Relaxed point defects in Ba2Sr2Zr3O8Se2 (I4/mmm)

Each is one defect in a periodic cell, named by the atoms that it adds and removes. Nearby atoms may have rearranged, and its site needn't be the most stable one. Unless it was free, the lattice is the bulk crystal's, which may come from another functional.

Sr in place of one O atom (Ba10O39Se10Sr11Zr15, charge +4), loosely relaxed in r2SCAN:
85
Lattice="8.4477 4.2239 0 4.2239 -8.4477 0 2.1119 2.1119 -16.4173" pbc="T T T"
O 10.496 4.236 -16.368
O 6.287 -0.009 -16.342
Ba 8.424 -4.201 -14.499
Ba 4.167 -0.011 -14.508
Ba 12.599 -0.016 -14.46
Ba 8.375 4.194 -14.477
O 10.475 -2.118 -14.376
Ba 8.423 0.03 -14.448
O 6.271 2.197 -14.402
O 6.292 -6.133 -14.341
O 6.253 -2.327 -14.323
O 10.55 2.063 -14.344
O 6.2 0.045 -12.493
Zr 6.326 -6.555 -12.357
Zr 10.511 -2.117 -12.368
O 12.656 -2.101 -12.357
Zr 6.287 2.183 -12.4
O 8.4 2.207 -12.353
O 4.114 2.421 -12.362
O 4.221 -2.417 -12.26
O 8.305 -2.341 -12.301
Zr 6.246 -1.887 -12.331
O 10.328 -0.053 -12.256
Zr 10.537 1.976 -12.311
O 10.612 4.17 -12.324
O 10.582 -4.201 -12.228
Sr 8.494 4.208 -10.609
Sr 8.374 -4.206 -10.505
Sr 4.121 -4.151 -9.993
Sr 8.46 -0.043 -10.024
Sr 4.067 -0.055 -9.886
Se 6.268 -6.222 -9.709
Se 6.258 1.888 -9.745
Se 6.304 -2.148 -9.65
Se 10.561 -2.08 -9.617
Se 10.419 2.139 -9.557
Sr 10.581 -4.386 -8.119
Se 4.199 -4.256 -6.922
Se 8.196 -4.128 -6.885
Se 8.377 0.018 -6.914
Se 4.154 0.081 -6.904
Se 8.699 4.26 -6.842
Sr 6.209 -2.024 -6.264
Sr 10.57 2.041 -6.275
Sr 6.32 -6.27 -6.131
Sr 10.516 -1.956 -5.934
Sr 6.292 1.968 -5.796
O 10.517 -4.225 -4.32
O 4.182 -2.102 -4.264
O 4.137 -6.318 -4.171
O 6.298 -4.252 -4.156
Zr 4.207 -4.196 -4.175
Zr 8.403 -4.2 -4.168
O 8.45 -2.098 -4.167
Zr 4.135 -0.016 -4.17
O 6.29 0.007 -4.207
Zr 8.409 0.003 -4.162
O 10.517 0.009 -4.226
O 4.219 2.118 -4.197
O 8.361 2.119 -4.182
Zr 8.409 4.234 -4.155
O 2.065 0.039 -4.096
Ba 6.283 -6.322 -2.129
O 8.444 -4.208 -2.133
O 4.158 -4.148 -2.118
Ba 2.052 -2.122 -2.134
Ba 6.293 -2.096 -2.132
Ba 10.526 -2.092 -2.099
O 4.215 -0.061 -2.127
O 8.408 0.032 -2.109
Ba 6.287 2.111 -2.079
O 8.336 4.202 -2.113
O 4.184 -6.329 -0.122
O 8.389 -6.335 -0.074
Zr 8.399 -4.216 -0.071
O 2.056 -0.035 -0.058
Zr 4.167 -0.01 -0.074
Zr 4.18 -4.228 -0.045
O 6.286 -4.196 -0.047
O 10.505 -4.23 -0.004
Zr 12.615 -4.206 -0.048
O 8.412 -2.106 -0.032
O 6.291 -0.003 -0.017
Zr 8.403 0.001 -0.041
O 10.513 0.023 -0.028

Sr in place of one O atom (Ba10O39Se10Sr11Zr15, charge +3, atomic moments summing to 0.3 μB), loosely relaxed in r2SCAN:
85
Lattice="8.4477 4.2239 0 4.2239 -8.4477 0 2.1119 2.1119 -16.4173" pbc="T T T"
O 6.283 -0.004 -16.37
O 10.504 4.232 -16.394
Ba 8.4 -4.208 -14.457
Ba 8.389 4.2 -14.451
O 6.297 -6.209 -14.353
O 10.487 -2.127 -14.376
Ba 4.167 -0.011 -14.449
Ba 8.417 0.019 -14.422
Ba 12.628 -0.009 -14.405
O 10.539 2.098 -14.35
O 6.285 2.177 -14.396
O 6.259 -2.257 -14.343
Zr 10.512 -2.112 -12.358
O 6.299 0.021 -12.449
Zr 6.289 2.15 -12.381
O 4.152 2.297 -12.361
Zr 6.313 -6.464 -12.335
O 8.361 -2.251 -12.298
O 4.192 -2.24 -12.268
O 12.64 -2.113 -12.342
Zr 6.26 -1.96 -12.32
O 10.395 -0.025 -12.295
Zr 10.533 2.025 -12.307
O 8.402 2.194 -12.328
O 10.537 4.206 -12.29
O 10.564 -4.213 -12.232
Sr 8.309 -4.216 -10.568
Sr 8.511 4.214 -10.608
Sr 4.189 -4.17 -10.079
Sr 8.437 -0.031 -10.145
Sr 4.07 -0.076 -9.973
Se 6.248 1.879 -9.714
Se 6.282 -6.287 -9.633
Se 6.316 -2.124 -9.609
Se 10.554 -2.013 -9.631
Se 10.435 2.103 -9.553
Sr 10.537 -4.33 -8.191
Se 4.192 -4.262 -6.932
Se 8.2 -4.144 -6.858
Se 8.381 0.009 -6.919
Se 4.151 0.07 -6.916
Se 8.634 4.227 -6.84
Sr 6.208 -2.026 -6.298
Sr 10.566 2.039 -6.299
Sr 6.301 -6.296 -6.188
Sr 10.512 -1.967 -5.919
Sr 6.291 1.978 -5.829
O 10.512 -4.227 -4.285
O 4.179 -2.105 -4.26
O 4.13 -6.323 -4.177
Zr 4.206 -4.199 -4.181
Zr 8.397 -4.209 -4.152
O 8.45 -2.102 -4.157
Zr 4.136 -0.016 -4.177
O 6.286 0.007 -4.211
Zr 8.404 0.001 -4.167
O 10.514 0.006 -4.225
O 4.221 2.113 -4.194
O 8.355 2.116 -4.176
O 6.293 -4.256 -4.147
O 2.06 0.038 -4.111
Zr 8.406 4.23 -4.146
Ba 6.283 -6.325 -2.118
O 4.157 -4.161 -2.123
O 8.433 -4.216 -2.121
Ba 2.055 -2.127 -2.124
Ba 6.29 -2.096 -2.123
Ba 10.523 -2.094 -2.083
O 4.208 -0.055 -2.13
O 8.406 0.028 -2.112
Ba 6.286 2.105 -2.074
O 8.347 4.207 -2.111
O 4.186 -6.331 -0.099
O 8.394 -6.336 -0.072
Zr 8.4 -4.218 -0.052
O 2.059 -0.023 -0.056
Zr 4.167 -0.006 -0.063
Zr 4.179 -4.222 -0.041
O 6.286 -4.202 -0.045
O 10.509 -4.225 -0.008
Zr 12.62 -4.215 -0.039
O 8.406 -2.107 -0.035
O 6.291 -0.001 -0.026
Zr 8.405 -0.003 -0.034
O 10.513 0.015 -0.033

Sr in place of one Se atom (Ba10O40Se9Sr11Zr15, charge +2), loosely relaxed in r2SCAN:
85
Lattice="8.4477 4.2239 0 4.2239 -8.4477 0 2.1119 2.1119 -16.4173" pbc="T T T"
O 12.67 -2.108 -16.39
O 6.338 -0.002 -16.382
O 6.366 -6.344 -14.353
Ba 8.452 -4.234 -14.355
Ba 4.207 0 -14.364
Ba 12.676 0.008 -14.362
Ba 8.448 4.225 -14.366
O 6.348 -2.134 -14.333
O 10.545 -2.109 -14.333
Ba 8.453 -0.001 -14.344
O 6.323 2.121 -14.333
O 10.555 2.118 -14.338
Zr 6.333 -6.333 -12.263
Zr 6.353 -2.121 -12.276
Zr 10.566 -2.097 -12.275
Zr 6.327 2.094 -12.274
Zr 10.541 2.121 -12.283
O 6.328 -4.23 -12.236
O 10.558 -4.222 -12.238
O 4.223 -2.112 -12.233
O 8.454 -2.133 -12.237
O 12.676 -2.113 -12.247
O 6.305 -0.01 -12.245
O 10.583 0.009 -12.241
O 4.219 2.123 -12.232
O 8.437 2.132 -12.249
O 10.558 4.228 -12.24
Sr 8.53 -4.158 -10.396
Sr 4.15 -4.143 -10.403
Sr 4.295 -0.076 -10.401
Sr 8.37 4.15 -10.402
Sr 8.449 0.002 -10.087
Se 6.342 -2.2 -9.522
Se 10.642 -2.111 -9.524
Se 6.259 2.11 -9.523
Se 10.557 2.199 -9.525
Sr 6.334 -6.337 -8.353
Se 8.449 -0.005 -6.955
Se 4.114 0.154 -6.951
Se 8.599 4.341 -6.95
Se 4.338 -4.374 -6.949
Se 8.293 -4.337 -6.948
Sr 10.611 2.075 -6.353
Sr 10.522 -2.164 -6.341
Sr 6.284 -2.071 -6.35
Sr 6.378 2.161 -6.347
Sr 6.338 -6.339 -5.445
O 10.56 -4.227 -4.319
O 4.226 -2.112 -4.319
Zr 4.188 -4.201 -4.155
Zr 8.473 -4.188 -4.155
O 8.473 -2.114 -4.242
Zr 4.262 -0.026 -4.157
O 6.337 -0.022 -4.237
Zr 8.449 -0.001 -4.222
O 10.562 0.021 -4.238
O 8.427 2.11 -4.242
Zr 8.425 4.186 -4.158
O 4.23 -6.333 -4.089
O 6.34 -4.232 -4.09
O 2.111 0.007 -4.091
O 4.22 2.108 -4.089
O 8.524 -4.175 -2.11
O 4.177 -4.143 -2.109
Ba 2.094 -2.103 -2.111
Ba 6.354 -2.123 -2.108
Ba 10.57 -2.095 -2.112
O 4.273 -0.078 -2.11
O 8.449 -0.006 -2.14
Ba 6.328 2.094 -2.109
O 8.374 4.17 -2.116
Ba 6.339 -6.338 -1.98
O 4.228 -6.334 -0.052
O 2.114 0.004 -0.054
Zr 4.219 -4.213 -0.01
O 6.338 -4.231 -0.044
Zr 8.459 -4.214 -0.01
O 8.438 -2.109 -0.005
Zr 4.232 -0.015 -0.01
O 6.338 0.007 -0.006
Zr 8.446 0 -0.029
O 10.558 -0.01 -0.001
O 4.221 2.11 -0.038
O 8.454 2.106 -0.019
Zr 8.436 4.216 -0.014

Sr in place of one Se atom (Ba10O40Se9Sr11Zr15, charge +4), loosely relaxed in r2SCAN:
85
Lattice="8.4477 4.2239 0 4.2239 -8.4477 0 2.1119 2.1119 -16.4173" pbc="T T T"
O 12.673 -2.107 -16.371
O 10.546 0.011 -16.374
O 8.431 2.118 -16.371
O 12.663 2.103 -16.388
O 6.333 -0.015 -16.319
O 6.369 -6.32 -14.362
Ba 8.494 -4.193 -14.399
Ba 4.235 -0.051 -14.404
Ba 12.636 0.052 -14.405
Ba 8.394 4.189 -14.408
O 6.351 -2.226 -14.301
O 10.611 -2.109 -14.301
Ba 8.449 -0.003 -14.346
O 6.222 2.12 -14.302
O 10.547 2.195 -14.304
Zr 6.334 -6.334 -12.431
Zr 6.366 -2.144 -12.263
Zr 10.584 -2.082 -12.264
Zr 6.297 2.076 -12.264
Zr 10.52 2.141 -12.273
O 10.549 -4.224 -12.206
O 4.22 -2.111 -12.209
O 8.479 -2.141 -12.208
O 6.301 -0.039 -12.231
O 10.582 0.037 -12.217
O 8.402 2.141 -12.23
O 12.729 -2.105 -12.052
O 6.338 -4.291 -12.019
O 4.151 2.101 -12.009
O 10.542 4.289 -12.042
Sr 4.077 -4.051 -10.376
Sr 8.611 -4.082 -10.359
Sr 4.365 -0.164 -10.373
Sr 8.278 4.079 -10.379
Sr 8.448 -0.005 -10.053
Se 6.361 -2.227 -9.495
Se 10.683 -2.086 -9.499
Se 6.226 2.082 -9.5
Se 10.525 2.238 -9.499
Sr 6.317 -6.336 -8.406
Se 4.353 -4.411 -6.993
Se 8.249 -4.371 -6.998
Se 4.078 0.188 -6.996
Se 8.628 4.366 -7.004
Se 8.443 -0.003 -6.947
Sr 10.509 -2.178 -6.339
Sr 6.265 -2.072 -6.341
Sr 10.62 2.067 -6.347
Sr 6.37 2.172 -6.347
Sr 6.333 -6.337 -5.441
O 10.55 -4.228 -4.386
O 4.216 -2.115 -4.373
O 8.468 -2.119 -4.252
O 8.416 2.113 -4.254
Zr 4.184 -4.203 -4.164
Zr 8.466 -4.188 -4.165
Zr 4.252 -0.031 -4.164
O 6.324 -0.031 -4.248
Zr 8.439 -0.002 -4.239
O 10.559 0.023 -4.229
Zr 8.416 4.185 -4.191
O 4.222 -6.331 -4.098
O 6.338 -4.231 -4.095
O 2.099 0.002 -4.096
O 4.211 2.102 -4.086
O 8.535 -4.171 -2.109
O 4.187 -4.123 -2.108
Ba 2.084 -2.115 -2.142
Ba 6.355 -2.122 -2.125
Ba 10.561 -2.082 -2.139
O 4.27 -0.111 -2.109
O 8.428 -0.008 -2.132
Ba 6.315 2.083 -2.138
O 8.332 4.17 -2.144
Ba 6.345 -6.331 -1.996
O 4.226 -6.34 -0.069
O 2.097 -0.004 -0.073
Zr 8.428 4.215 -0.091
Zr 4.221 -4.226 -0.022
O 6.345 -4.237 -0.004
Zr 8.471 -4.205 -0.02
Zr 4.211 -0.031 -0.021
Zr 8.429 0.011 -0.042
O 4.215 2.106 -0.01
O 8.442 2.114 -0.015

Sr in place of one Se atom (Ba10O40Se9Sr11Zr15, charge +3, atomic moments summing to 0.3 μB), relaxed in r2SCAN:
85
Lattice="8.4477 4.2239 0 4.2239 -8.4477 0 2.1119 2.1119 -16.4173" pbc="T T T"
O 12.668 -2.109 -16.364
O 10.545 0.006 -16.396
O 8.439 2.119 -16.395
O 12.664 2.103 -16.402
O 6.332 -0.007 -16.342
Ba 8.464 -4.219 -14.371
Ba 4.215 -0.021 -14.379
Ba 12.658 0.025 -14.379
Ba 8.421 4.211 -14.379
O 6.365 -6.324 -14.339
O 6.348 -2.175 -14.32
O 10.557 -2.114 -14.319
Ba 8.447 -0.002 -14.347
O 6.279 2.127 -14.32
O 10.549 2.142 -14.321
Zr 6.33 -6.335 -12.336
Zr 6.356 -2.128 -12.274
Zr 10.568 -2.091 -12.273
Zr 6.312 2.087 -12.274
Zr 10.528 2.126 -12.28
O 6.325 -4.248 -12.156
O 10.551 -4.224 -12.216
O 4.218 -2.112 -12.22
O 8.459 -2.138 -12.218
O 12.686 -2.116 -12.184
O 6.3 -0.021 -12.24
O 10.581 0.018 -12.227
O 4.195 2.112 -12.151
O 8.42 2.135 -12.235
O 10.551 4.245 -12.174
Sr 4.117 -4.105 -10.397
Sr 8.556 -4.124 -10.38
Sr 4.319 -0.114 -10.397
Sr 8.329 4.119 -10.394
Sr 8.448 -0.004 -10.073
Se 6.34 -2.209 -9.512
Se 10.659 -2.106 -9.51
Se 6.238 2.098 -9.512
Se 10.544 2.213 -9.509
Sr 6.323 -6.342 -8.344
Se 4.335 -4.388 -6.971
Se 8.275 -4.352 -6.97
Se 4.1 0.163 -6.969
Se 8.609 4.347 -6.97
Se 8.447 -0.003 -6.944
Sr 10.512 -2.174 -6.334
Sr 6.271 -2.072 -6.339
Sr 10.616 2.068 -6.341
Sr 6.372 2.167 -6.338
Sr 6.332 -6.337 -5.423
O 10.553 -4.226 -4.352
O 4.218 -2.115 -4.347
Zr 4.182 -4.201 -4.153
Zr 8.467 -4.188 -4.152
O 8.468 -2.117 -4.238
Zr 4.255 -0.03 -4.153
O 6.327 -0.028 -4.234
Zr 8.441 -0.002 -4.221
O 10.557 0.023 -4.223
O 8.417 2.112 -4.237
Zr 8.416 4.184 -4.16
O 4.223 -6.332 -4.08
O 6.337 -4.231 -4.082
O 2.1 0.004 -4.08
O 4.213 2.104 -4.077
O 8.535 -4.173 -2.105
O 4.179 -4.126 -2.105
Ba 2.085 -2.11 -2.117
Ba 6.352 -2.121 -2.108
Ba 10.561 -2.088 -2.115
O 4.268 -0.104 -2.105
O 8.435 -0.005 -2.128
Ba 6.319 2.087 -2.114
O 8.34 4.169 -2.116
Ba 6.338 -6.335 -1.978
O 4.223 -6.337 -0.057
O 2.102 0 -0.058
Zr 4.216 -4.217 -0.013
O 6.338 -4.234 -0.027
Zr 8.46 -4.211 -0.011
Zr 4.221 -0.022 -0.013
Zr 8.436 0.004 -0.029
O 4.216 2.108 -0.028
O 8.446 2.111 -0.004
Zr 8.429 4.215 -0.037

Sr in place of one Zr atom (Ba10O40Se10Sr11Zr14, charge -2), loosely relaxed in r2SCAN:
85
Lattice="8.4477 4.2239 0 4.2239 -8.4477 0 2.1119 2.1119 -16.4173" pbc="T T T"
Zr 6.327 -2.099 -16.402
Zr 10.549 -2.119 -16.403
Zr 6.349 2.121 -16.403
Zr 10.568 2.101 -16.406
O 6.328 -6.339 -14.469
O 10.472 -2.125 -14.348
O 6.324 -2.025 -14.346
Ba 8.446 0 -14.286
O 10.567 2.029 -14.348
O 6.428 2.126 -14.348
Ba 8.397 -4.269 -14.232
Ba 12.712 -0.056 -14.229
Ba 4.18 0.055 -14.229
Ba 8.501 4.27 -14.232
O 10.554 -4.223 -12.255
O 6.451 -4.025 -12.29
O 4.225 -2.124 -12.26
O 12.475 -2.016 -12.279
O 4.419 2.01 -12.289
O 10.477 4.029 -12.282
Zr 6.322 -2.063 -12.219
Zr 10.51 -2.125 -12.223
O 8.415 -2.022 -12.214
O 6.406 0.034 -12.221
O 10.491 -0.033 -12.22
O 8.481 2.038 -12.219
Zr 6.382 2.126 -12.221
Zr 10.572 2.063 -12.221
Sr 6.335 -6.332 -12.073
Sr 8.441 0.001 -10.226
Sr 4.223 -4.264 -10.109
Sr 8.395 -4.224 -10.11
Sr 4.22 0.043 -10.117
Sr 8.494 4.226 -10.113
Se 6.302 -2.087 -9.465
Se 10.53 -2.136 -9.466
Se 6.359 2.147 -9.469
Se 10.587 2.085 -9.46
Se 6.335 -6.339 -9.234
Se 4.21 -4.207 -6.903
Se 8.46 -4.213 -6.9
Se 4.234 -0.012 -6.901
Se 8.454 -0.001 -6.933
Se 8.438 4.22 -6.912
Sr 6.345 -2.112 -6.25
Sr 10.56 -2.106 -6.25
Sr 6.336 2.105 -6.252
Sr 10.549 2.115 -6.251
Sr 6.336 -6.334 -6.168
O 4.223 -6.334 -4.209
Zr 4.221 -4.222 -4.173
O 6.333 -4.224 -4.204
Zr 8.449 -4.222 -4.174
O 10.557 -4.223 -4.195
O 4.225 -2.11 -4.19
O 8.446 -2.114 -4.203
O 2.115 0.001 -4.21
Zr 4.227 -0.001 -4.173
O 6.339 0.004 -4.201
Zr 8.448 -0.001 -4.184
O 10.558 -0.002 -4.209
O 4.226 2.113 -4.209
O 8.451 2.108 -4.208
Zr 8.446 4.221 -4.191
O 8.452 4.221 -2.157
Ba 6.335 -6.331 -2.083
O 4.211 -4.215 -2.124
O 8.429 -4.231 -2.125
Ba 2.114 -2.11 -2.082
Ba 6.338 -2.111 -2.082
Ba 10.557 -2.11 -2.081
O 4.235 0.015 -2.124
O 8.459 -0.015 -2.129
Ba 6.337 2.108 -2.082
O 4.22 -6.317 -0.063
O 6.322 -4.224 -0.069
O 10.541 -4.227 -0.069
O 4.225 -2.098 -0.073
O 8.448 -2.124 -0.068
O 2.13 0.007 -0.06
O 6.35 -0.001 -0.073
O 10.559 0.002 -0.06
O 4.225 2.113 -0.063
O 8.45 2.094 -0.066
Zr 8.447 4.224 -0.007

Zr in place of one O atom (Ba10O39Se10Sr10Zr16, charge +2, atomic moments summing to 1.5 μB), loosely relaxed in r2SCAN:
85
Lattice="8.4477 4.2239 0 4.2239 -8.4477 0 2.1119 2.1119 -16.4173" pbc="T T T"
O 8.399 -2.094 -16.405
Zr 10.525 -2.102 -16.405
O 6.289 0.005 -16.405
O 10.517 0.006 -16.372
Ba 8.394 -4.231 -14.592
O 6.261 -6.348 -14.385
O 6.206 -2.123 -14.374
Ba 4.178 0.041 -14.406
Ba 8.409 0.01 -14.366
Ba 12.625 0.002 -14.391
Ba 8.404 4.197 -14.423
O 10.58 -2.171 -14.303
O 10.565 2.136 -14.315
O 6.354 2.175 -14.33
Zr 6.239 -6.46 -12.364
O 8.382 -2.225 -12.374
Zr 6.215 -2.009 -12.36
O 4.195 2.233 -12.387
O 12.63 -2.229 -12.281
Zr 10.51 -2.114 -12.255
O 10.352 -0.019 -12.258
O 6.274 0.055 -12.272
Zr 10.519 2.086 -12.26
Zr 6.318 2.152 -12.259
O 8.425 2.332 -12.277
O 4.207 -2.303 -12.191
O 10.732 4.184 -12.163
O 10.261 -4.205 -12.033
Zr 7.949 -4.239 -11.457
Sr 8.598 4.249 -10.181
Sr 4.329 -4.084 -10.068
Sr 8.596 -0.078 -10.094
Sr 4.265 -0.024 -10.114
Se 6.638 -6.077 -9.659
Se 6.688 -2.337 -9.636
Se 10.842 -1.936 -9.506
Se 6.532 1.889 -9.521
Se 10.589 2.131 -9.499
Sr 9.32 -4.224 -9.015
Se 4.167 0.037 -6.961
Se 8.264 4.215 -6.99
Se 4.211 -4.2 -6.908
Se 8.421 -0.045 -6.915
Se 8.23 -4.245 -6.599
Sr 6.202 -6.404 -6.272
Sr 10.49 2.122 -6.313
Sr 6.249 -2.048 -6.219
Sr 10.526 -2.058 -6.063
Sr 6.3 2.043 -6.079
O 2.051 0.022 -4.277
O 4.159 -6.335 -4.237
Zr 4.193 -4.203 -4.194
O 4.178 -2.103 -4.219
Zr 4.158 0.002 -4.19
O 6.28 -0.003 -4.242
Zr 8.406 -0.009 -4.181
O 10.509 -0.01 -4.195
O 8.378 2.113 -4.228
Zr 8.383 4.218 -4.202
O 10.511 -4.216 -4.142
O 8.415 -2.105 -4.107
O 4.209 2.101 -4.082
O 6.273 -4.228 -4.035
Zr 8.387 -4.225 -4.044
Ba 6.275 -6.345 -2.14
O 4.133 -4.201 -2.118
Ba 2.062 -2.117 -2.147
Ba 6.281 -2.096 -2.111
Ba 10.523 -2.09 -2.109
O 4.164 -0.047 -2.121
O 8.383 0.023 -2.107
Ba 6.29 2.092 -2.108
O 8.445 4.213 -2.146
O 8.405 -4.194 -2.026
O 4.185 -6.336 -0.053
Zr 4.167 -4.208 -0.057
Zr 12.613 -4.232 -0.068
O 8.424 -6.338 -0.048
O 10.523 -4.212 -0.045
O 2.072 -0.016 -0.009
Zr 4.189 -0.007 -0.033
O 6.297 -0.012 -0.013
Zr 8.412 0.001 -0.023
O 10.506 0.006 -0.044
O 8.391 2.113 -0.013

Zr in place of one O atom (Ba10O39Se10Sr10Zr16, charge +4), loosely relaxed in r2SCAN:
85
Lattice="8.4477 4.2239 0 4.2239 -8.4477 0 2.1119 2.1119 -16.4173" pbc="T T T"
O 8.359 -2.067 -16.355
O 6.26 0.033 -16.415
O 8.374 2.117 -16.377
O 10.479 0.019 -16.339
Ba 8.373 -4.226 -14.651
Ba 8.398 0.038 -14.46
Ba 4.114 0.06 -14.486
Ba 8.376 4.222 -14.491
O 6.246 -6.378 -14.388
O 6.086 -2.009 -14.354
Ba 12.632 0.025 -14.412
O 10.551 -2.213 -14.271
O 10.622 2.14 -14.298
O 6.261 2.227 -14.311
Zr 6.217 -6.472 -12.4
O 6.304 -4.182 -12.45
Zr 6.241 -1.866 -12.399
O 8.368 2.335 -12.358
O 4.1 2.414 -12.355
O 8.343 -2.282 -12.346
Zr 10.541 -2.071 -12.256
O 10.328 -0.014 -12.264
O 5.951 0.107 -12.287
Zr 10.39 2.089 -12.289
Zr 6.265 2.182 -12.276
O 12.617 -2.227 -12.247
O 10.599 4.216 -12.21
O 10.118 -4.186 -11.863
Zr 7.99 -4.133 -11.394
Sr 8.674 4.293 -10.122
Sr 4.412 -4.065 -10.017
Sr 4.344 -0.034 -10.008
Sr 8.697 -0.086 -9.871
Se 6.742 -6.017 -9.665
Se 6.77 -2.353 -9.668
Se 6.616 1.847 -9.598
Se 10.652 2.146 -9.574
Se 10.915 -1.915 -9.512
Sr 9.585 -4.253 -8.885
Se 4.132 0.074 -6.951
Se 8.193 4.217 -7.007
Se 4.183 -4.171 -6.905
Se 8.382 -0.014 -6.886
Se 8.161 -4.212 -6.619
Sr 10.462 2.147 -6.3
Sr 6.159 -6.377 -6.231
Sr 6.211 -2.019 -6.163
Sr 10.491 -2.022 -6.021
Sr 6.261 2.053 -5.999
O 4.127 -6.316 -4.251
O 2.012 0.036 -4.291
Zr 4.158 -4.181 -4.205
O 10.473 -4.204 -4.159
O 4.141 -2.081 -4.215
Zr 4.12 0.023 -4.195
O 6.245 0.016 -4.231
Zr 8.377 0.012 -4.172
O 10.478 0.009 -4.173
O 8.343 2.135 -4.205
Zr 8.347 4.24 -4.206
O 6.239 -4.199 -4.056
Zr 8.35 -4.201 -4.063
O 8.385 -2.085 -4.111
O 4.17 2.123 -4.1
Ba 6.244 -6.319 -2.168
Ba 2.029 -2.094 -2.173
O 8.398 4.258 -2.152
O 4.126 -4.196 -2.117
Ba 6.247 -2.078 -2.131
Ba 10.488 -2.075 -2.127
O 4.137 -0.013 -2.122
O 8.332 0.019 -2.098
Ba 6.249 2.112 -2.124
O 8.352 -4.173 -2.027
Zr 4.129 -4.182 -0.085
Zr 12.577 -4.213 -0.099
Zr 4.151 0.012 -0.062
O 10.475 0.028 -0.074
O 4.15 -6.31 -0.007
O 8.37 -6.318 -0.043
Zr 8.383 -4.194 -0.006
O 10.486 -4.197 -0.037
O 2.032 0.012 -0.03
Zr 8.388 0.016 -0.043
O 8.345 2.128 -0.032

Zr in place of one O atom (Ba10O39Se10Sr10Zr16, charge +6), loosely relaxed in r2SCAN:
85
Lattice="8.4477 4.2239 0 4.2239 -8.4477 0 2.1119 2.1119 -16.4173" pbc="T T T"
O 10.616 -4.148 -16.356
O 4.182 -1.888 -16.379
O 12.706 -1.621 -16.359
O 6.408 0.067 -16.391
O 8.442 2.188 -16.358
O 8.487 -2.016 -16.312
O 4.224 2.089 -16.341
O 10.069 4.774 -15.664
Zr 13.018 -2.454 -14.574
Ba 8.514 -4.201 -14.362
O 10.932 -2.156 -14.354
Ba 4.233 0.067 -14.387
Ba 12.614 0.512 -14.434
O 6.309 -2.124 -14.271
Ba 8.449 -0.095 -14.318
O 6.264 1.98 -14.231
O 10.545 2.085 -14.234
O 6.191 -5.667 -14.024
Ba 8.309 3.377 -13.994
O 12.771 -2.516 -12.467
O 8.473 -2.23 -12.356
O 10.581 -4.324 -12.157
Zr 10.545 -2.21 -12.192
Zr 6.326 -1.938 -12.211
O 10.665 -0.136 -12.244
O 6.115 -0.029 -12.161
O 4.15 2.269 -12.218
O 10.793 4.092 -12.201
O 4.332 -2.459 -12.115
Zr 2.195 1.795 -12.055
O 8.468 1.84 -12.063
Zr 10.619 1.896 -12.098
Zr 6.193 2.068 -12.075
Sr 8.389 4.11 -9.978
Sr 8.557 -4.264 -9.895
Sr 4.181 -4.174 -9.875
Sr 4.247 -0.117 -9.866
Sr 8.474 0.003 -9.941
Se 6.436 -2.216 -9.56
Se 10.618 -2.129 -9.552
Se 6.297 -6.316 -9.53
Se 6.299 2.014 -9.423
Se 10.55 2.102 -9.44
Se 4.245 -4.185 -6.889
Se 8.468 -4.166 -6.897
Se 8.45 0.028 -6.89
Se 4.233 0.054 -6.895
Se 8.476 4.29 -6.941
Sr 6.339 -2.068 -6.262
Sr 10.582 -2.055 -6.281
Sr 6.367 -6.274 -6.221
Sr 6.358 2.162 -6.24
Sr 10.566 2.151 -6.248
O 8.467 2.183 -4.255
Zr 8.466 4.282 -4.293
Zr 4.243 -4.163 -4.221
O 6.362 -4.158 -4.17
Zr 8.482 -4.138 -4.238
O 10.584 -4.13 -4.182
O 4.234 -2.043 -4.188
O 2.125 0.097 -4.184
Zr 4.236 0.066 -4.221
Zr 8.453 0.085 -4.212
O 10.573 0.068 -4.152
O 4.255 2.187 -4.175
O 4.249 -6.276 -4.133
O 8.455 -2.029 -4.102
O 6.346 0.081 -4.145
Ba 6.396 -6.221 -2.289
Ba 2.176 -2.073 -2.264
Ba 6.32 -2.031 -2.227
Ba 10.561 -2.005 -2.242
Ba 6.315 2.165 -2.214
O 8.497 -4.188 -2.089
O 4.257 -4.102 -2.097
O 4.21 0.06 -2.08
O 8.466 4.133 -2.13
O 8.435 0.254 -2.034
Zr 4.388 -8.196 -0.242
O 4.347 -6.207 -0.12
Zr 8.38 -4.176 -0.106
Zr 4.242 -4.096 -0.075
Zr 4.241 0.038 -0.059
O 8.384 -1.996 -0.008
Zr 8.386 -0.023 -0.033
